Relaxed structures from a DFT study of interstitial B in a stack of monoclinic ZrO2(010) between TiN(001) electrodes with 5.5 more O per nm²

They can include metastable forms and reference structures, such as a clean host or a free molecule. Learned potentials proposed many of the starting structures, and made any amorphous part.

A periodic cell (BN60O124Ti60Zr56), relaxed in r2SCAN:
301
Lattice="10.6607 0 0 3.6445 10.1684 0 0.5174 -0.2549 30.6042" pbc="T T T"
Ti 5.847 7.751 0.011
N 11.256 2.292 0.114
N 11.96 6.442 0.146
Ti 9.878 6.693 0.072
N 6.136 9.874 0.116
N 8.937 0.453 0.202
N 4.843 1.345 0.153
N 7.213 3.076 0.16
N 3.056 3.948 0.197
N 5.417 5.665 0.186
N 7.849 7.283 0.235
N 3.682 8.185 0.197
N 10.233 8.982 0.248
N 9.573 4.732 0.256
Ti 11.329 2.192 2.132
N 0.367 0.126 2.226
Ti 8.982 0.54 2.197
N 6.889 0.964 2.205
Ti 4.8 1.383 2.188
N 2.738 1.808 2.185
N 9.266 2.63 2.194
Ti 7.21 3.057 2.215
N 5.121 3.515 2.163
Ti 3.037 3.877 2.22
N 11.659 4.334 2.169
N 7.503 5.189 2.219
N 3.373 6.069 2.181
N 9.907 6.864 2.223
N 5.769 7.762 2.194
Ti 3.693 8.238 2.214
N 12.286 8.579 2.208
N 8.157 9.429 2.186
Ti 6.069 9.92 2.196
Ti 9.586 4.715 2.259
Ti 5.431 5.632 2.253
Ti 11.976 6.462 2.253
Ti 7.844 7.307 2.276
Ti 10.227 9.025 2.284
N 8.956 0.546 4.333
N 4.808 1.392 4.296
Ti 2.738 1.811 4.316
N 11.343 2.233 4.308
Ti 9.287 2.646 4.338
N 7.206 3.086 4.305
Ti 5.119 3.508 4.309
N 3.057 3.929 4.319
Ti 11.666 4.324 4.302
N 9.59 4.758 4.342
Ti 7.511 5.191 4.336
N 5.441 5.636 4.329
Ti 3.371 6.049 4.295
N 11.969 6.457 4.334
Ti 9.902 6.881 4.347
Ti 5.754 7.761 4.323
N 3.693 8.175 4.335
Ti 8.14 9.454 4.332
N 6.071 9.871 4.308
Ti 0.353 0.14 4.376
Ti 6.897 0.97 4.361
N 7.829 7.319 4.356
Ti 12.287 8.6 4.382
N 10.214 9.01 4.368
Ti 4.782 1.428 6.387
N 2.746 1.817 6.443
Ti 7.233 3.126 6.381
N 5.137 3.523 6.435
Ti 3.045 3.937 6.423
Ti 9.61 4.743 6.42
Ti 5.414 5.657 6.414
Ti 11.992 6.42 6.418
Ti 7.8 7.301 6.446
Ti 3.71 8.129 6.427
Ti 10.185 9.009 6.439
Ti 6.046 9.883 6.418
N 0.35 0.127 6.506
Ti 8.984 0.61 6.452
N 6.892 0.993 6.454
Ti 11.366 2.266 6.461
N 9.291 2.665 6.486
N 11.665 4.347 6.499
N 7.513 5.21 6.462
N 3.373 6.052 6.484
N 9.894 6.889 6.51
N 5.748 7.75 6.492
N 12.287 8.594 6.502
N 8.132 9.452 6.525
N 4.849 1.48 8.368
N 5.457 5.61 8.43
N 11.954 6.51 8.433
N 5.986 9.863 8.42
N 8.953 0.623 8.546
Ti 6.916 1.138 8.457
N 11.404 2.217 8.472
N 7.222 3.103 8.49
N 3.116 3.889 8.451
N 9.575 4.747 8.465
N 7.844 7.318 8.499
Ti 12.34 8.491 8.498
N 10.201 9.121 8.547
Ti 5.128 3.515 8.559
N 3.654 8.148 8.61
Ti 8.038 9.482 8.624
Ti 0.351 0.193 8.664
Ti 7.435 5.191 8.708
Ti 9.871 6.698 8.678
Ti 5.749 7.777 8.811
Ti 3.353 6.014 8.925
Ti 2.853 1.738 9
Ti 9.356 2.711 8.987
Ti 11.73 4.305 8.953
B 10.324 9.34 10.067
O 3.758 0.408 10.214
O 2.07 5.175 10.371
O 6.798 0.6 10.477
O 5.106 3.37 10.536
O 10.594 3.529 10.477
O 7.456 5.083 10.548
O 11.636 8.714 10.505
O 10.726 0.554 10.646
O 4.324 6.115 10.602
O 10.117 6.219 10.558
O 6.168 8.146 10.589
O 2.469 2.517 10.702
O 9.203 8.711 10.711
O 8.453 2.426 10.955
Zr 8.848 0.319 11.523
Zr 3.525 4.391 11.543
Zr 9.074 4.582 11.569
Zr 6.356 2.442 11.884
Zr 7.807 9.686 11.886
Zr 11.545 2.149 11.969
Zr 5.261 7.173 12.136
Zr 10.614 7.436 12.106
O 4.843 1.182 12.75
O 9.096 6.194 12.897
O 10.05 1.067 13.021
O 3.691 6 12.967
O 12.091 8.779 13.02
O 2.138 0.915 13.119
O 7.457 1.045 13.127
O 2.277 3.536 13.085
O 5.003 3.594 13.123
O 7.635 3.646 13.1
O 10.33 3.585 13.119
O 4.167 8.534 13.154
O 6.749 8.557 13.181
O 9.389 8.728 13.246
O 11.68 6.229 13.347
O 6.4 6.116 13.403
Zr 3.586 2.225 14.138
Zr 13.34 7.342 14.116
Zr 8.906 2.306 14.208
Zr 8.022 7.266 14.268
Zr 6.213 4.5 14.642
Zr 11.58 4.552 14.617
Zr 5.347 9.585 14.582
Zr 10.739 9.649 14.632
O 3.439 0.523 15.286
O 8.715 0.604 15.393
O 7.878 5.611 15.435
O 2.529 5.66 15.4
O 2.141 3.13 15.689
O 4.779 3.149 15.663
O 7.461 3.124 15.729
O 10.141 3.19 15.681
O 6.57 8.241 15.745
O 9.257 8.24 15.733
O 3.904 8.253 15.683
O 11.909 8.268 15.691
O 0.772 0.581 15.982
O 6.072 0.592 15.982
O 5.24 5.639 16.048
O 10.569 5.662 16.023
Zr 8.907 4.547 16.825
Zr 3.548 4.557 16.77
Zr 8.023 9.634 16.78
Zr 13.37 9.641 16.772
Zr 6.181 2.261 17.232
Zr 11.532 2.261 17.217
Zr 5.319 7.347 17.235
Zr 10.665 7.357 17.226
O 4.462 1.187 17.918
O 9.816 1.193 17.93
O 3.616 6.268 17.944
O 8.967 6.269 17.956
O 12.106 8.742 18.25
O 2.293 3.654 18.258
O 4.966 3.654 18.332
O 7.628 3.653 18.285
O 10.305 3.657 18.334
O 6.773 8.742 18.274
O 4.108 8.754 18.334
O 9.439 8.755 18.342
O 1.81 1.18 18.657
O 7.132 1.181 18.663
O 6.282 6.271 18.68
O 11.612 6.274 18.68
Zr 3.522 2.276 19.389
Zr 8.861 2.268 19.394
Zr 8.002 7.36 19.4
Zr 13.334 7.362 19.393
Zr 6.233 4.557 19.839
Zr 11.563 4.562 19.835
Zr 5.379 9.64 19.838
Zr 10.706 9.639 19.837
O 3.466 0.551 20.527
O 8.792 0.553 20.529
O 2.633 5.634 20.531
O 7.961 5.632 20.534
O 2.132 3.169 20.936
O 4.794 3.168 20.875
O 10.118 3.174 20.871
O 6.606 8.249 20.941
O 3.944 8.253 20.878
O 9.273 8.251 20.883
O 11.938 8.251 20.931
O 7.464 3.172 20.966
O 0.781 0.569 21.267
O 6.136 0.553 21.29
O 5.304 5.633 21.304
O 10.625 5.637 21.298
Zr 3.575 4.559 22.006
Zr 8.902 4.559 22.02
Zr 8.042 9.643 22.004
Zr 13.384 9.652 21.997
Zr 6.189 2.292 22.444
Zr 11.511 2.304 22.434
Zr 10.665 7.366 22.434
Zr 5.343 7.358 22.455
O 4.486 1.188 23.144
O 8.936 6.293 23.146
O 9.801 1.198 23.184
O 3.616 6.278 23.151
O 2.304 3.693 23.491
O 7.654 3.683 23.545
O 10.311 3.692 23.536
O 4.091 8.747 23.525
O 6.763 8.744 23.479
O 9.43 8.752 23.539
O 12.092 8.767 23.464
O 4.98 3.67 23.555
O 1.828 1.203 23.805
O 7.156 1.237 23.882
O 6.266 6.27 23.927
O 11.63 6.285 23.88
Zr 3.521 2.282 24.59
Zr 8.891 2.309 24.649
Zr 7.97 7.347 24.613
Zr 13.307 7.352 24.594
Zr 5.311 9.705 25.021
Zr 10.674 9.693 24.982
Zr 6.273 4.543 25.111
Zr 11.601 4.6 25.086
O 3.338 0.589 25.741
O 7.923 5.696 25.826
O 8.639 0.68 25.877
O 2.619 5.669 25.876
O 4.828 3.119 26.082
O 2.192 3.155 26.139
O 10.212 3.262 26.057
O 3.846 8.287 26.053
O 9.195 8.265 26.1
O 11.893 8.364 26.086
O 6.492 8.317 26.172
O 5.879 0.516 26.346
O 11.251 0.666 26.306
O 7.521 3.221 26.311
O 10.573 5.822 26.41
O 5.205 5.597 26.471
Zr 7.885 9.628 27.225
Zr 13.322 9.671 27.243
Zr 3.617 4.417 27.289
Zr 9.079 4.665 27.278
Zr 5.125 7.335 27.535
Zr 6.201 2.102 27.561
Zr 11.562 2.252 27.643
Zr 10.594 7.637 27.594
O 4.427 1.124 28.377
O 4.211 8.934 28.461
O 10.035 3.326 28.59
O 2.058 3.805 28.626
O 12.256 8.401 28.645
O 2.082 0.822 28.673
O 7.442 0.981 28.696
O 10.206 0.984 28.689
O 5.274 3.518 28.701
O 3.901 6.004 28.668
O 9.172 8.803 28.677
O 7.772 4.867 28.766
O 10.152 6.175 28.826
O 6.594 7.674 28.783
Ti 0.754 -0.093 29.964
Ti 3.36 1.249 30.061
Ti 9.803 2.434 30.273
Ti 7.395 0.8 30.492
Ti 12.3 4.051 30.516
Ti 7.962 4.924 30.529
Ti 12.68 8.335 30.546
Ti 5.525 3.376 30.58
Ti 3.893 5.928 30.587
Ti 8.822 9.054 30.575

A periodic cell (BN60O124Ti60Zr56), relaxed in r2SCAN:
301
Lattice="10.6607 0 0 3.6445 10.1684 0 0.5174 -0.2549 30.6042" pbc="T T T"
Ti 5.86 7.707 0.012
Ti 8.314 9.277 0.001
N 11.276 2.261 0.128
Ti 9.904 6.661 0.062
N 6.142 9.85 0.112
N 8.959 0.421 0.207
N 4.862 1.322 0.155
N 7.242 3.038 0.168
N 3.075 3.901 0.215
N 5.431 5.628 0.202
N 11.983 6.407 0.169
N 7.868 7.241 0.235
N 3.704 8.133 0.205
N 10.254 8.941 0.235
N 9.598 4.698 0.266
N 0.389 0.085 2.229
Ti 9.007 0.499 2.211
N 6.913 0.925 2.202
Ti 4.822 1.358 2.187
N 2.763 1.769 2.199
Ti 11.35 2.16 2.166
N 9.289 2.597 2.22
Ti 7.241 3.025 2.227
N 5.145 3.472 2.177
Ti 3.06 3.836 2.245
N 11.682 4.294 2.197
N 7.53 5.143 2.228
N 3.392 6.026 2.209
N 9.932 6.82 2.232
N 5.785 7.722 2.193
Ti 3.708 8.196 2.218
N 12.309 8.54 2.213
N 8.178 9.392 2.16
Ti 6.081 9.89 2.186
Ti 9.617 4.669 2.264
Ti 5.438 5.587 2.267
Ti 12.005 6.414 2.28
Ti 7.867 7.246 2.276
Ti 10.263 8.981 2.269
N 4.842 1.343 4.306
Ti 2.768 1.758 4.333
N 11.37 2.179 4.328
N 7.231 3.034 4.329
Ti 5.151 3.454 4.337
N 3.088 3.881 4.344
Ti 11.693 4.277 4.342
Ti 7.541 5.136 4.346
N 5.473 5.589 4.327
N 7.852 7.278 4.332
Ti 5.779 7.726 4.32
N 3.711 8.139 4.343
N 10.238 8.967 4.338
Ti 8.171 9.415 4.275
N 6.098 9.829 4.303
Ti 0.375 0.091 4.38
N 8.979 0.501 4.354
Ti 6.925 0.925 4.35
Ti 9.305 2.602 4.374
N 9.616 4.713 4.373
Ti 3.397 6.016 4.356
N 11.994 6.414 4.378
Ti 9.93 6.826 4.374
Ti 12.309 8.551 4.384
Ti 4.837 1.302 6.404
Ti 7.245 3.025 6.422
Ti 3.083 3.878 6.442
N 7.534 5.159 6.445
Ti 5.472 5.611 6.391
Ti 7.814 7.331 6.374
Ti 3.724 8.135 6.45
Ti 10.201 9.023 6.413
N 8.161 9.403 6.421
Ti 6.115 9.831 6.416
N 0.377 0.073 6.514
Ti 8.982 0.529 6.464
N 6.916 0.927 6.485
N 2.796 1.758 6.47
Ti 11.388 2.2 6.451
N 5.172 3.458 6.462
N 11.699 4.285 6.544
Ti 9.628 4.66 6.504
N 3.408 6.015 6.516
Ti 12.027 6.362 6.453
N 9.914 6.85 6.489
N 5.775 7.725 6.462
N 12.298 8.55 6.53
N 9.306 2.602 6.562
N 4.891 1.348 8.416
N 5.514 5.594 8.411
N 6.078 9.813 8.423
N 11.475 2.064 8.458
N 7.237 3.045 8.527
N 3.193 3.875 8.501
N 9.484 4.777 8.471
Ti 9.775 6.882 8.453
N 7.854 7.328 8.489
N 10.185 8.982 8.467
N 8.94 0.529 8.64
Ti 5.198 3.451 8.571
N 11.992 6.46 8.62
N 3.71 8.148 8.564
Ti 6.881 0.908 8.68
Ti 7.477 5.17 8.712
Ti 3.597 6.069 8.679
Ti 5.833 7.812 8.73
Ti 12.274 8.629 8.67
Ti 0.355 0.098 8.751
Ti 2.944 1.558 8.924
Ti 9.216 2.707 8.916
Ti 11.946 3.813 9.019
Ti 8.252 9.328 9.067
B 11.656 6.058 9.958
O 3.643 0.488 10.35
O 10.52 3.443 10.42
O 2.327 2.664 10.527
O 5.083 3.371 10.528
O 7.47 5.149 10.549
O 4.179 6.071 10.527
O 10.38 6.338 10.462
O 6.045 8.091 10.519
O 10.743 0.524 10.647
O 6.76 0.79 10.611
O 12.413 5.181 10.64
O 11.995 8.596 10.593
O 8.869 8.646 10.771
O 8.433 2.519 10.995
Zr 8.764 0.314 11.476
Zr 3.518 4.391 11.521
Zr 9.066 4.577 11.558
Zr 6.38 2.479 11.869
Zr 11.498 2.156 11.953
Zr 10.529 7.725 12.045
Zr 7.766 9.812 12.021
Zr 5.169 7.201 12.095
O 9.035 6.329 12.734
O 4.859 1.303 12.849
O 3.582 6.067 12.885
O 10.018 1.11 12.99
O 2.238 3.541 13.041
O 2.153 0.93 13.056
O 10.318 3.642 13.09
O 4.927 3.729 13.091
O 7.641 3.732 13.095
O 4.104 8.579 13.128
O 11.992 8.909 13.059
O 7.433 1.129 13.187
O 6.676 8.572 13.164
O 11.558 6.382 13.338
O 9.325 8.868 13.286
O 6.326 6.166 13.383
Zr 3.549 2.299 14.149
Zr 13.265 7.406 14.079
Zr 8.889 2.345 14.193
Zr 7.99 7.292 14.212
Zr 6.183 4.546 14.616
Zr 11.542 4.649 14.573
Zr 5.306 9.611 14.565
Zr 10.711 9.734 14.67
O 3.397 0.564 15.268
O 2.517 5.713 15.337
O 8.694 0.67 15.421
O 7.881 5.647 15.373
O 2.107 3.206 15.672
O 4.754 3.198 15.651
O 7.431 3.176 15.726
O 10.121 3.251 15.659
O 3.873 8.3 15.661
O 6.534 8.282 15.73
O 9.22 8.279 15.723
O 11.884 8.328 15.703
O 0.746 0.633 15.961
O 6.028 0.647 16.012
O 5.229 5.676 16.047
O 10.556 5.709 16.021
Zr 3.514 4.611 16.75
Zr 8.878 4.587 16.806
Zr 7.985 9.675 16.764
Zr 13.352 9.682 16.771
Zr 6.151 2.317 17.234
Zr 11.506 2.314 17.196
Zr 5.293 7.39 17.22
Zr 10.63 7.408 17.218
O 4.425 1.234 17.911
O 9.799 1.238 17.926
O 3.568 6.321 17.909
O 8.922 6.314 17.93
O 2.267 3.7 18.243
O 4.932 3.707 18.324
O 7.604 3.699 18.28
O 10.276 3.705 18.32
O 4.082 8.795 18.325
O 6.745 8.78 18.263
O 9.409 8.797 18.339
O 12.079 8.787 18.253
O 1.779 1.226 18.648
O 7.102 1.229 18.667
O 6.24 6.316 18.684
O 11.573 6.321 18.683
Zr 3.495 2.315 19.378
Zr 8.839 2.304 19.385
Zr 7.975 7.397 19.391
Zr 13.306 7.4 19.386
Zr 6.212 4.595 19.833
Zr 11.54 4.599 19.823
Zr 5.359 9.68 19.827
Zr 10.685 9.676 19.829
O 3.446 0.586 20.519
O 8.774 0.587 20.523
O 2.62 5.665 20.515
O 7.945 5.665 20.523
O 2.11 3.206 20.931
O 4.776 3.2 20.868
O 10.1 3.206 20.861
O 3.926 8.284 20.87
O 6.585 8.285 20.937
O 9.253 8.28 20.876
O 11.919 8.284 20.929
O 7.444 3.207 20.964
O 0.764 0.6 21.265
O 6.118 0.582 21.289
O 5.289 5.662 21.307
O 10.61 5.665 21.298
Zr 3.557 4.588 21.998
Zr 8.884 4.586 22.011
Zr 8.023 9.67 21.995
Zr 13.366 9.68 21.989
Zr 6.174 2.319 22.439
Zr 11.497 2.333 22.429
Zr 10.649 7.394 22.429
Zr 5.328 7.387 22.453
O 4.467 1.215 23.136
O 3.597 6.306 23.145
O 8.919 6.318 23.142
O 9.785 1.224 23.176
O 2.291 3.716 23.488
O 7.641 3.706 23.543
O 10.296 3.717 23.531
O 4.077 8.773 23.524
O 6.75 8.765 23.48
O 9.416 8.778 23.533
O 12.08 8.79 23.464
O 4.966 3.696 23.553
O 1.807 1.229 23.809
O 7.139 1.261 23.883
O 6.248 6.295 23.932
O 11.612 6.311 23.883
Zr 3.511 2.301 24.585
Zr 8.88 2.326 24.643
Zr 7.96 7.365 24.612
Zr 13.294 7.373 24.594
Zr 5.304 9.723 25.02
Zr 10.667 9.708 24.976
Zr 6.266 4.56 25.106
Zr 11.59 4.618 25.081
O 3.333 0.606 25.735
O 7.914 5.711 25.828
O 8.638 0.692 25.874
O 2.61 5.683 25.876
O 4.825 3.129 26.084
O 2.185 3.172 26.139
O 10.21 3.269 26.051
O 3.837 8.302 26.054
O 9.194 8.28 26.091
O 11.882 8.382 26.091
O 6.486 8.336 26.183
O 5.876 0.533 26.343
O 11.246 0.671 26.317
O 7.52 3.235 26.309
O 10.56 5.832 26.411
O 5.193 5.605 26.472
Zr 7.893 9.646 27.221
Zr 3.61 4.42 27.28
Zr 9.074 4.661 27.273
Zr 13.313 9.679 27.251
Zr 5.123 7.342 27.53
Zr 6.215 2.106 27.565
Zr 11.57 2.253 27.643
Zr 10.587 7.644 27.598
O 4.439 1.133 28.38
O 4.205 8.927 28.474
O 10.044 3.319 28.585
O 2.077 3.788 28.642
O 12.268 8.382 28.642
O 2.094 0.811 28.671
O 7.452 0.961 28.689
O 10.219 0.984 28.703
O 5.293 3.514 28.713
O 3.902 5.993 28.675
O 9.159 8.789 28.67
O 7.789 4.841 28.78
O 10.175 6.163 28.832
O 6.588 7.621 28.791
Ti 0.778 -0.105 29.972
Ti 3.372 1.235 30.064
Ti 9.817 2.403 30.265
Ti 7.414 0.771 30.492
Ti 12.32 4.005 30.535
Ti 7.984 4.893 30.544
Ti 12.7 8.305 30.549
Ti 5.54 3.339 30.584
Ti 3.909 5.897 30.573

A periodic cell (BN60O124Ti60Zr56), relaxed in r2SCAN:
301
Lattice="10.6607 0 0 3.6445 10.1684 0 0.5174 -0.2549 30.6042" pbc="T T T"
Ti 5.757 7.734 0.017
N 11.16 2.287 0.121
N 11.876 6.429 0.128
Ti 9.794 6.689 0.083
N 6.048 9.862 0.123
N 8.857 0.462 0.202
N 4.759 1.327 0.163
N 7.124 3.067 0.173
N 2.973 3.937 0.194
N 9.481 4.723 0.249
N 5.335 5.648 0.192
N 7.766 7.275 0.24
N 3.593 8.182 0.194
N 10.146 8.978 0.237
Ti 11.236 2.185 2.134
N 0.272 0.118 2.228
Ti 8.891 0.536 2.21
N 6.789 0.954 2.211
Ti 4.698 1.363 2.192
N 2.639 1.8 2.196
N 9.168 2.622 2.201
Ti 7.103 3.048 2.213
N 5.024 3.497 2.169
Ti 2.943 3.856 2.219
N 11.563 4.323 2.157
Ti 9.487 4.692 2.242
N 7.408 5.174 2.223
N 3.279 6.059 2.175
Ti 11.888 6.446 2.236
N 9.813 6.85 2.2
N 5.671 7.749 2.207
Ti 3.607 8.23 2.206
N 12.19 8.571 2.188
N 8.059 9.419 2.192
Ti 5.971 9.91 2.211
Ti 5.33 5.63 2.262
Ti 7.74 7.298 2.277
Ti 10.12 9.031 2.266
N 8.845 0.538 4.337
N 4.702 1.385 4.306
Ti 2.63 1.804 4.339
N 11.228 2.229 4.308
Ti 9.166 2.644 4.337
N 7.102 3.069 4.324
Ti 5.021 3.487 4.328
N 2.948 3.926 4.315
Ti 11.548 4.338 4.29
N 9.484 4.754 4.348
Ti 7.422 5.165 4.335
N 5.339 5.616 4.317
Ti 3.254 6.043 4.288
N 11.861 6.451 4.327
Ti 9.802 6.862 4.295
N 7.726 7.301 4.346
N 3.583 8.165 4.328
N 10.114 8.996 4.325
N 5.963 9.863 4.331
Ti 0.247 0.128 4.381
Ti 6.784 0.968 4.367
Ti 5.641 7.755 4.354
Ti 12.186 8.576 4.352
Ti 8.034 9.447 4.365
Ti 8.854 0.575 6.433
Ti 4.701 1.443 6.409
Ti 7.145 3.097 6.427
Ti 2.907 3.952 6.419
Ti 5.317 5.575 6.368
N 3.249 6.028 6.442
Ti 11.834 6.424 6.427
Ti 7.756 7.24 6.421
Ti 3.534 8.105 6.447
Ti 10.136 8.955 6.385
Ti 5.885 9.931 6.409
N 0.22 0.121 6.506
N 6.778 0.967 6.504
N 2.622 1.827 6.463
Ti 11.204 2.287 6.455
N 9.163 2.656 6.485
N 5.029 3.497 6.458
N 11.537 4.353 6.455
Ti 9.493 4.771 6.468
N 7.413 5.185 6.47
N 9.787 6.878 6.45
N 5.634 7.727 6.501
N 12.17 8.578 6.481
N 8.024 9.442 6.451
N 4.697 1.424 8.444
N 11.203 2.208 8.433
N 2.966 3.93 8.446
N 5.343 5.573 8.423
N 10.08 9.012 8.448
Ti 8.146 9.472 8.391
N 7.12 3.069 8.524
N 9.428 4.753 8.508
N 11.824 6.516 8.472
N 7.722 7.322 8.513
Ti 5.524 7.534 8.501
N 3.538 8.062 8.498
N 5.848 9.94 8.53
N 8.805 0.589 8.623
Ti 6.78 0.973 8.605
Ti 5.081 3.492 8.59
Ti 12.154 8.5 8.615
Ti 10.783 0.264 8.675
Ti 2.618 2.015 8.772
Ti 7.41 5.192 8.758
Ti 9.181 2.705 9.021
Ti 3.235 5.976 8.984
Ti 11.424 4.63 9.149
Ti 9.664 7.058 9.081
B 6.195 9.489 9.847
O 7.376 9.946 10.315
O 5.62 8.393 10.382
O 10.547 3.432 10.52
O 2.153 5.16 10.472
O 10.426 5.898 10.54
O 10.683 0.513 10.612
O 2.426 2.189 10.565
O 5.077 3.425 10.569
O 7.487 5.181 10.593
O 4.379 6.213 10.636
O 12.072 8.55 10.565
O 6.562 0.641 10.736
O 9.322 8.036 10.741
O 8.378 2.439 10.903
Zr 8.788 0.241 11.493
Zr 9.112 4.542 11.632
Zr 3.674 4.548 11.668
Zr 8.608 9.647 11.829
Zr 6.393 2.471 11.881
Zr 11.581 2.103 11.957
Zr 10.947 7.364 11.984
Zr 5.424 7.258 12.132
O 4.87 1.251 12.772
O 10.037 1.082 12.929
O 9.321 6.153 12.886
O 7.098 8.645 12.93
O 2.382 3.575 13.022
O 10.425 3.573 13.141
O 7.731 3.651 13.114
O 3.955 6.074 13.059
O 12.294 8.788 13.067
O 7.498 1.046 13.198
O 5.091 3.668 13.157
O 4.393 8.574 13.206
O 9.751 8.647 13.23
O 2.071 1.068 13.318
O 11.926 6.204 13.331
O 6.579 6.179 13.378
Zr 3.665 2.269 14.146
Zr 9.004 2.298 14.21
Zr 8.214 7.28 14.172
Zr 13.513 7.388 14.172
Zr 6.335 4.551 14.645
Zr 11.696 4.567 14.605
Zr 5.533 9.643 14.608
Zr 10.926 9.65 14.682
O 3.611 0.55 15.286
O 8.886 0.607 15.413
O 8.024 5.642 15.396
O 2.664 5.675 15.406
O 2.242 3.162 15.686
O 4.889 3.179 15.678
O 7.562 3.158 15.733
O 10.242 3.191 15.692
O 6.74 8.248 15.688
O 4.062 8.275 15.716
O 9.414 8.265 15.699
O 12.084 8.259 15.732
O 0.929 0.576 16.037
O 6.232 0.595 16.023
O 10.694 5.672 16.019
O 5.371 5.667 16.056
Zr 3.662 4.58 16.781
Zr 9.008 4.564 16.807
Zr 8.169 9.637 16.769
Zr 13.516 9.649 16.817
Zr 6.279 2.288 17.229
Zr 11.633 2.291 17.218
Zr 5.451 7.379 17.218
Zr 10.779 7.362 17.228
O 4.56 1.201 17.914
O 9.923 1.211 17.947
O 3.735 6.297 17.947
O 9.068 6.287 17.946
O 6.881 8.757 18.249
O 2.389 3.674 18.255
O 5.059 3.673 18.343
O 7.722 3.675 18.282
O 10.396 3.68 18.339
O 4.221 8.769 18.349
O 9.548 8.762 18.336
O 12.214 8.759 18.271
O 1.899 1.206 18.673
O 7.221 1.205 18.677
O 6.381 6.289 18.681
O 11.715 6.283 18.68
Zr 3.615 2.284 19.381
Zr 8.945 2.286 19.391
Zr 8.095 7.37 19.39
Zr 13.435 7.368 19.396
Zr 6.317 4.577 19.841
Zr 11.644 4.575 19.84
Zr 5.466 9.665 19.845
Zr 10.794 9.659 19.84
O 3.552 0.563 20.526
O 8.869 0.57 20.535
O 2.713 5.643 20.532
O 8.045 5.646 20.532
O 2.204 3.179 20.938
O 4.868 3.18 20.879
O 10.188 3.188 20.876
O 4.021 8.265 20.885
O 6.683 8.261 20.939
O 9.349 8.265 20.879
O 12.016 8.262 20.939
O 7.535 3.187 20.971
O 0.85 0.579 21.271
O 6.208 0.563 21.297
O 5.376 5.645 21.306
O 10.694 5.647 21.299
Zr 3.641 4.563 22.006
Zr 8.964 4.565 22.023
Zr 8.11 9.649 22.007
Zr 13.447 9.66 22.001
Zr 6.246 2.304 22.44
Zr 11.565 2.319 22.429
Zr 5.401 7.372 22.448
Zr 10.722 7.381 22.426
O 4.534 1.201 23.142
O 3.668 6.286 23.146
O 8.985 6.301 23.146
O 9.85 1.207 23.187
O 2.347 3.706 23.489
O 7.699 3.693 23.549
O 10.356 3.698 23.54
O 6.814 8.75 23.481
O 4.14 8.752 23.523
O 9.48 8.759 23.534
O 12.141 8.777 23.469
O 5.027 3.68 23.556
O 1.865 1.21 23.801
O 7.201 1.242 23.882
O 6.306 6.279 23.934
O 11.667 6.291 23.879
Zr 3.552 2.294 24.577
Zr 8.925 2.311 24.648
Zr 8.011 7.345 24.605
Zr 13.345 7.346 24.582
Zr 5.336 9.714 25.019
Zr 10.713 9.699 24.983
Zr 6.298 4.549 25.116
Zr 11.623 4.607 25.09
O 3.358 0.603 25.724
O 7.947 5.708 25.838
O 8.661 0.684 25.886
O 2.644 5.668 25.87
O 3.868 8.287 26.042
O 4.834 3.124 26.081
O 2.196 3.151 26.14
O 10.216 3.281 26.065
O 9.232 8.28 26.087
O 11.916 8.358 26.087
O 6.515 8.331 26.19
O 5.904 0.54 26.339
O 11.261 0.666 26.298
O 7.526 3.224 26.314
O 10.601 5.827 26.419
O 5.219 5.584 26.482
Zr 13.332 9.65 27.234
Zr 7.917 9.657 27.184
Zr 3.606 4.408 27.295
Zr 9.083 4.681 27.298
Zr 5.124 7.325 27.522
Zr 6.193 2.13 27.565
Zr 11.536 2.254 27.638
Zr 10.598 7.625 27.591
O 4.404 1.119 28.372
O 4.217 8.931 28.457
O 9.997 3.306 28.59
O 2.008 3.814 28.618
O 12.233 8.407 28.649
O 2.043 0.844 28.687
O 7.388 0.988 28.718
O 10.169 0.966 28.681
O 5.212 3.517 28.702
O 3.861 6.011 28.657
O 9.125 8.779 28.669
O 7.722 4.824 28.761
O 10.07 6.171 28.809
O 6.552 7.609 28.815
Ti 0.7 -0.101 29.97
Ti 3.31 1.236 30.063
Ti 9.732 2.39 30.258
Ti 7.309 0.785 30.508
Ti 12.212 4.049 30.505
Ti 7.885 4.904 30.522
Ti 8.738 9.025 30.53
Ti 5.442 3.381 30.586
Ti 3.802 5.916 30.57
Ti 12.613 8.338 30.566
